Relaxed structures from a DFT study of an adlayer of N(CH3)2 on Co/Si-terminated CoSi(100)

They can include metastable forms and reference structures, such as a clean host or a free molecule. Learned potentials proposed many of the starting structures, and made any amorphous part.

A slab (C16Co48H48N8Si48), relaxed in rev-vdW-DF2 with the first 48 atoms held:
168
Lattice="12.4992 0 0 -3.1248 9.3744 0 0 0 25" pbc="T T F"
Co 0 2.219 6
Co 6.25 2.219 6
Co 3.125 5.344 6
Co 9.374 5.344 6
Co 0 8.469 6
Co 6.25 8.469 6
Si 0.983 0 6.055
Si 7.232 0 6.055
Si 4.107 3.125 6.055
Si 10.357 3.125 6.055
Si 0.983 6.25 6.055
Si 7.232 6.25 6.055
Si 4.687 0.58 6.874
Si 10.937 0.58 6.874
Co 2.468 1.562 6.929
Co 8.718 1.562 6.929
Si 1.562 3.704 6.874
Si 7.812 3.704 6.874
Co -0.657 4.687 6.929
Co 5.593 4.687 6.929
Si -1.562 6.829 6.874
Si 4.687 6.829 6.874
Co 2.468 7.812 6.929
Co 8.718 7.812 6.929
Co 4.687 2.468 8.21
Co 10.937 2.468 8.21
Co 1.562 5.593 8.21
Co 7.812 5.593 8.21
Co -1.562 8.718 8.21
Co 4.687 8.718 8.21
Si 0.58 1.562 8.264
Si 6.829 1.562 8.264
Si 3.704 4.687 8.264
Si 9.954 4.687 8.264
Si 0.58 7.812 8.264
Si 6.829 7.812 8.264
Co 5.344 0 9.139
Co 11.594 0 9.139
Si 3.125 0.983 9.084
Si 9.374 0.983 9.084
Co 2.219 3.125 9.139
Co 8.469 3.125 9.139
Si 0 4.107 9.084
Si 6.25 4.107 9.084
Co -0.906 6.25 9.139
Co 5.344 6.25 9.139
Si 3.125 7.232 9.084
Si 9.374 7.232 9.084
Co 0.026 2.224 10.433
Co 6.274 2.224 10.428
Co 3.134 5.336 10.41
Co 9.392 5.33 10.406
Si 7.241 6.268 10.434
Co -0.002 8.481 10.418
Co 6.27 8.481 10.415
Si 7.247 -0.001 10.492
Si 4.111 3.11 10.491
Si 10.37 3.114 10.492
Si 0.971 6.238 10.472
Si -2.141 9.373 10.529
Si 4.694 0.576 11.301
Si 10.964 0.553 11.346
Si 1.6 3.684 11.314
Si 7.856 3.652 11.295
Si 4.691 6.791 11.335
Co 2.5 7.792 11.271
Co 8.738 7.813 11.288
Co 2.475 1.576 11.378
Co 8.726 1.55 11.373
Co -0.644 4.667 11.351
Co 5.54 4.668 11.361
Si -1.635 6.838 11.358
Co 7.764 5.541 12.455
Co 4.744 2.464 12.62
Co 10.959 2.455 12.603
Co 1.578 5.579 12.576
Co 4.754 8.674 12.603
Si 9.889 4.705 12.732
Si 0.593 7.757 12.655
Si 6.89 7.761 12.717
Co -1.468 8.781 12.718
Si 0.589 1.558 12.829
Si 3.687 4.621 12.818
Si 6.886 1.486 12.858
Si 6.4 3.949 13.394
Co 2.241 9.271 13.393
Si 0.063 4.04 13.478
Co -1.034 6.293 13.501
Si 3.092 7.167 13.491
Si 9.485 0.837 13.618
Si 3.255 0.882 13.613
Co 8.526 9.268 13.566
Co 8.505 2.913 13.732
Co 2.274 2.994 13.729
Co 5.228 6.206 13.688
Si -2.446 7.801 14.515
H 7.816 6.26 14.806
N -0.63 4.936 14.94
N 6.165 4.926 14.912
N 4.2 0.136 15.044
N 10.359 0.219 15.145
H 10.094 3.817 15.135
N 3.82 6.786 15.139
H 0.022 7.687 15.077
H 6.444 7.647 15.23
H 4.647 8.676 15.329
H 7.002 1.023 15.353
H 0.534 1.332 15.417
H 1.185 5.791 15.353
H -0.061 2.949 15.482
C 7.387 5.505 15.47
H 4.596 3.76 15.575
H 8.126 4.721 15.589
H 2.941 4.917 15.562
H 1.707 7.6 15.593
C 0.809 8.209 15.632
N 2.025 2.807 15.669
C 10.737 4.484 15.717
H 4.889 1.966 15.753
H 10.876 2.144 15.776
N 8.263 2.651 15.786
C 0.711 2.309 15.911
C 5.567 4.094 15.939
C 0.325 5.439 15.907
C 6.994 8.353 15.857
H 10.171 5.364 16.011
C 4.159 7.936 15.953
C 4.585 1.003 16.143
H 6.226 3.237 16.095
C 3.292 5.813 16.079
H 7.957 7.935 16.139
C 10.727 1.156 16.189
C 7.566 1.464 16.183
N -2.298 7.907 16.339
H 1.969 0.311 16.35
H 7.135 5.948 16.446
H 3.253 8.37 16.405
H -0.133 6.246 16.497
H 8.247 0.699 16.603
H 11.083 3.963 16.627
H 0.614 4.642 16.606
H 5.403 0.551 16.712
H 11.621 0.786 16.697
H 2.469 6.265 16.655
H 0.51 8.298 16.683
H 3.745 1.112 16.835
H 4.051 5.574 16.826
H 4.806 7.619 16.782
H 6.433 8.545 16.786
H 9.938 1.194 16.95
H 5.483 4.625 16.899
H 6.864 1.675 17.015
H 0.489 2.21 16.987
C 2.604 3.098 16.976
H 3.671 3.302 16.973
H 8.984 6.274 16.991
C -1.679 9.015 17.036
C 8.533 3.287 17.08
H 9.102 4.211 17.055
C 9.63 7.061 17.378
H 2.108 3.969 17.459
H 0.699 0.224 17.611
H 7.586 3.516 17.618
H 2.439 2.257 17.676
H 9.082 2.595 17.754
H -0.957 8.64 17.791
H -2.074 6.584 17.99
H 9.013 7.669 18.073

A slab (C16Co48H48N8Si48), relaxed in rev-vdW-DF2 with the first 48 atoms held:
168
Lattice="12.4992 0 0 -3.1248 9.3744 0 0 0 25" pbc="T T F"
Co 0 2.219 6
Co 6.25 2.219 6
Co 3.125 5.344 6
Co 9.374 5.344 6
Co 0 8.469 6
Co 6.25 8.469 6
Si 0.983 0 6.055
Si 7.232 0 6.055
Si 4.107 3.125 6.055
Si 10.357 3.125 6.055
Si 0.983 6.25 6.055
Si 7.232 6.25 6.055
Si 4.687 0.58 6.874
Si 10.937 0.58 6.874
Co 2.468 1.562 6.929
Co 8.718 1.562 6.929
Si 1.562 3.704 6.874
Si 7.812 3.704 6.874
Co -0.657 4.687 6.929
Co 5.593 4.687 6.929
Si -1.562 6.829 6.874
Si 4.687 6.829 6.874
Co 2.468 7.812 6.929
Co 8.718 7.812 6.929
Co 4.687 2.468 8.21
Co 10.937 2.468 8.21
Co 1.562 5.593 8.21
Co 7.812 5.593 8.21
Co -1.562 8.718 8.21
Co 4.687 8.718 8.21
Si 0.58 1.562 8.264
Si 6.829 1.562 8.264
Si 3.704 4.687 8.264
Si 9.954 4.687 8.264
Si 0.58 7.812 8.264
Si 6.829 7.812 8.264
Co 5.344 0 9.139
Co 11.594 0 9.139
Si 3.125 0.983 9.084
Si 9.374 0.983 9.084
Co 2.219 3.125 9.139
Co 8.469 3.125 9.139
Si 0 4.107 9.084
Si 6.25 4.107 9.084
Co -0.906 6.25 9.139
Co 5.344 6.25 9.139
Si 3.125 7.232 9.084
Si 9.374 7.232 9.084
Co 0.019 2.226 10.435
Co 6.276 2.219 10.423
Co 3.134 5.34 10.408
Co 9.39 5.327 10.407
Si 7.241 6.267 10.437
Co -0.002 8.478 10.422
Co 6.271 8.48 10.419
Si 4.112 3.121 10.473
Si 10.367 3.114 10.498
Si 0.97 6.244 10.478
Si -2.144 9.369 10.526
Si 4.124 9.366 10.496
Si 4.691 0.573 11.282
Si 7.846 3.643 11.296
Si 1.595 3.692 11.313
Si 4.692 6.79 11.343
Co 2.502 7.783 11.275
Co 8.739 7.81 11.296
Si 10.963 0.553 11.353
Co 8.732 1.548 11.372
Co 2.468 1.579 11.363
Co -0.645 4.673 11.353
Co 5.542 4.673 11.352
Si -1.632 6.838 11.354
Co 7.754 5.518 12.455
Co 4.736 2.479 12.575
Co 10.948 2.459 12.618
Co 1.589 5.587 12.581
Co 4.759 8.672 12.616
Si 9.884 4.678 12.731
Si 0.604 7.751 12.708
Si 6.895 7.76 12.722
Co -1.456 8.779 12.717
Si 6.901 1.492 12.829
Si 0.578 1.568 12.812
Si 3.698 4.632 12.823
Si 6.372 3.939 13.422
Co 2.26 9.282 13.35
Si 3.232 0.899 13.54
Si 0.058 4.071 13.484
Co -1.058 6.302 13.502
Si 3.12 7.176 13.517
Co 8.548 9.275 13.576
Si 9.507 0.803 13.659
Co 2.243 3.022 13.695
Co 5.256 6.188 13.7
Co 8.496 2.846 13.792
Si -2.382 7.848 14.549
H 7.99 6.223 14.685
N -0.647 4.973 14.944
N 6.268 4.971 14.935
N 4.32 0.392 14.958
N 10.4 0.172 15.181
H 10.158 3.744 15.186
N 3.805 6.749 15.178
H 6.572 7.561 15.234
H 1.065 6.053 15.276
H 7.228 0.784 15.432
H 0.534 1.321 15.438
H 5.767 1.888 15.355
H 4.1 2.388 15.417
H -0.119 2.91 15.374
H 8.279 4.639 15.393
C 7.58 5.468 15.366
H 4.817 8.536 15.407
H 0.119 8.046 15.471
N 1.959 2.872 15.637
H 2.755 4.954 15.575
C 4.778 1.579 15.674
C 10.76 4.467 15.748
H 1.856 7.91 15.698
H 4.655 4.044 15.822
C 1.012 8.587 15.796
H 10.862 2.098 15.872
C 0.662 2.334 15.874
N 8.24 2.562 15.855
C 0.275 5.603 15.867
C 7.09 8.282 15.871
H 10.135 5.311 16.026
C 4.276 7.827 16.021
C 5.651 4.366 16.101
C 3.157 5.825 16.099
H 8.072 7.904 16.145
C 10.77 1.088 16.247
C 7.663 1.317 16.277
H 2.057 0.403 16.351
H 6.245 3.504 16.422
H 7.457 5.898 16.369
H -0.254 6.376 16.445
N -2.191 7.984 16.364
H 3.443 8.337 16.535
H 0.684 4.859 16.57
H 2.35 6.356 16.627
H 11.692 0.733 16.712
H 11.144 3.993 16.668
H 8.393 0.651 16.777
H 4.773 1.407 16.761
H 4.925 7.41 16.804
H 6.525 8.431 16.805
H 0.412 2.298 16.948
H 5.612 5.087 16.933
H 3.847 5.533 16.891
H 0.915 8.864 16.855
H 10.01 1.068 17.038
H 6.877 1.462 17.05
C 2.567 3.028 16.958
H 3.567 3.449 16.964
H 9.136 6.33 17.047
C -1.57 9.102 17.048
C 8.547 3.225 17.125
H 8.95 4.231 17.051
C 9.775 7.131 17.418
H 2.627 2.067 17.506
H 0.814 0.304 17.637
H 1.934 3.693 17.587
H 9.269 2.633 17.727
H 7.639 3.298 17.765
H -0.827 8.732 17.781
H -1.909 6.669 18.014
H 9.161 7.73 18.122

A slab (C16Co48H48N8Si48), relaxed in rev-vdW-DF2 with the first 48 atoms held:
168
Lattice="12.4992 0 0 -3.1248 9.3744 0 0 0 25" pbc="T T F"
Co 0 2.219 6
Co 6.25 2.219 6
Co 3.125 5.344 6
Co 9.374 5.344 6
Co 0 8.469 6
Co 6.25 8.469 6
Si 0.983 0 6.055
Si 7.232 0 6.055
Si 4.107 3.125 6.055
Si 10.357 3.125 6.055
Si 0.983 6.25 6.055
Si 7.232 6.25 6.055
Si 4.687 0.58 6.874
Si 10.937 0.58 6.874
Co 2.468 1.562 6.929
Co 8.718 1.562 6.929
Si 1.562 3.704 6.874
Si 7.812 3.704 6.874
Co -0.657 4.687 6.929
Co 5.593 4.687 6.929
Si -1.562 6.829 6.874
Si 4.687 6.829 6.874
Co 2.468 7.812 6.929
Co 8.718 7.812 6.929
Co 4.687 2.468 8.21
Co 10.937 2.468 8.21
Co 1.562 5.593 8.21
Co 7.812 5.593 8.21
Co -1.562 8.718 8.21
Co 4.687 8.718 8.21
Si 0.58 1.562 8.264
Si 6.829 1.562 8.264
Si 3.704 4.687 8.264
Si 9.954 4.687 8.264
Si 0.58 7.812 8.264
Si 6.829 7.812 8.264
Co 5.344 0 9.139
Co 11.594 0 9.139
Si 3.125 0.983 9.084
Si 9.374 0.983 9.084
Co 2.219 3.125 9.139
Co 8.469 3.125 9.139
Si 0 4.107 9.084
Si 6.25 4.107 9.084
Co -0.906 6.25 9.139
Co 5.344 6.25 9.139
Si 3.125 7.232 9.084
Si 9.374 7.232 9.084
Co 0.027 2.237 10.428
Co 6.276 2.237 10.428
Co 3.146 5.325 10.419
Co 9.396 5.325 10.419
Co 0.009 8.474 10.417
Co 6.259 8.474 10.417
Si 0.991 0.019 10.492
Si 7.241 0.019 10.492
Si 4.118 3.117 10.497
Si 10.368 3.117 10.497
Si 0.986 6.248 10.457
Si 7.236 6.248 10.457
Si 4.682 0.581 11.313
Si 10.931 0.581 11.313
Si 1.61 3.692 11.291
Si 7.859 3.692 11.291
Si -1.582 6.798 11.324
Si 4.668 6.798 11.324
Co 2.485 7.813 11.287
Co 8.734 7.813 11.287
Co 2.453 1.577 11.392
Co 8.702 1.577 11.392
Co -0.659 4.686 11.398
Co 5.59 4.686 11.398
Co 4.718 2.457 12.602
Co 10.967 2.457 12.602
Co 1.58 5.613 12.565
Co 7.829 5.613 12.565
Co -1.539 8.679 12.603
Co 4.71 8.679 12.603
Si 0.556 7.768 12.68
Si 6.806 7.768 12.68
Si 3.642 4.592 12.789
Si 9.891 4.592 12.789
Si 0.612 1.508 12.885
Si 6.861 1.508 12.885
Si 0.201 3.981 13.417
Si 6.451 3.981 13.417
Co 2.191 9.302 13.439
Co 8.441 9.302 13.439
Si 3.057 7.202 13.501
Si 9.306 7.202 13.501
Si 3.22 0.828 13.665
Si 9.47 0.828 13.665
Co -1.09 6.172 13.673
Co 5.16 6.172 13.673
Co 2.257 2.914 13.819
Co 8.506 2.914 13.819
N -0.456 4.688 14.933
N 5.794 4.688 14.933
H 0.161 7.524 14.96
H 6.411 7.525 14.96
N 3.879 6.879 15.123
N 10.129 6.879 15.123
N 4.1 0.086 15.189
N 10.35 0.086 15.189
H 4.067 3.487 15.259
H 10.316 3.487 15.259
H 1.224 5.819 15.276
H 7.473 5.819 15.276
H -1.543 8.799 15.284
H 4.707 8.799 15.284
H -0.635 2.686 15.408
H 5.615 2.686 15.408
H 0.566 1.158 15.46
H 6.816 1.158 15.46
H 3.028 5.022 15.543
H 9.277 5.023 15.543
C -1.161 3.614 15.624
C 5.089 3.614 15.624
C 0.802 8.096 15.646
C 7.051 8.096 15.646
H 1.761 7.587 15.704
H 8.01 7.587 15.704
N 2.002 2.658 15.878
N 8.251 2.658 15.878
C 0.475 5.296 15.863
C 6.725 5.296 15.863
C -2.067 8.074 15.904
C 4.183 8.074 15.904
C 3.432 5.885 16.075
C 9.681 5.885 16.075
C 1.11 1.611 16.298
C 7.36 1.611 16.298
H 4.318 1.886 16.282
H 10.567 1.886 16.282
H 3.253 8.525 16.274
H 9.503 8.525 16.274
C 4.312 0.824 16.435
C 10.562 0.824 16.435
H 0.958 4.524 16.454
H 7.207 4.524 16.454
H -0.047 5.989 16.541
H 6.202 5.989 16.541
H -1.143 3.774 16.712
H 5.107 3.774 16.712
H 4.266 5.595 16.728
H 10.515 5.595 16.728
H 2.656 6.302 16.741
H 8.906 6.302 16.741
H 0.355 8.067 16.651
H 6.604 8.067 16.651
H 1.649 0.809 16.847
H 7.899 0.809 16.847
H -1.472 7.804 16.787
H 4.778 7.804 16.787
H 5.233 0.498 16.938
H 11.483 0.499 16.938
H 0.376 1.993 17.037
H 6.626 1.993 17.037
H 3.486 0.591 17.127
H 9.736 0.591 17.127
H 3.158 4.003 17.123
H 9.408 4.003 17.123
C 2.453 3.182 17.168
C 8.703 3.182 17.168
H 2.921 2.388 17.786
H 9.171 2.388 17.786
H 1.592 3.52 17.79
H 7.841 3.519 17.79
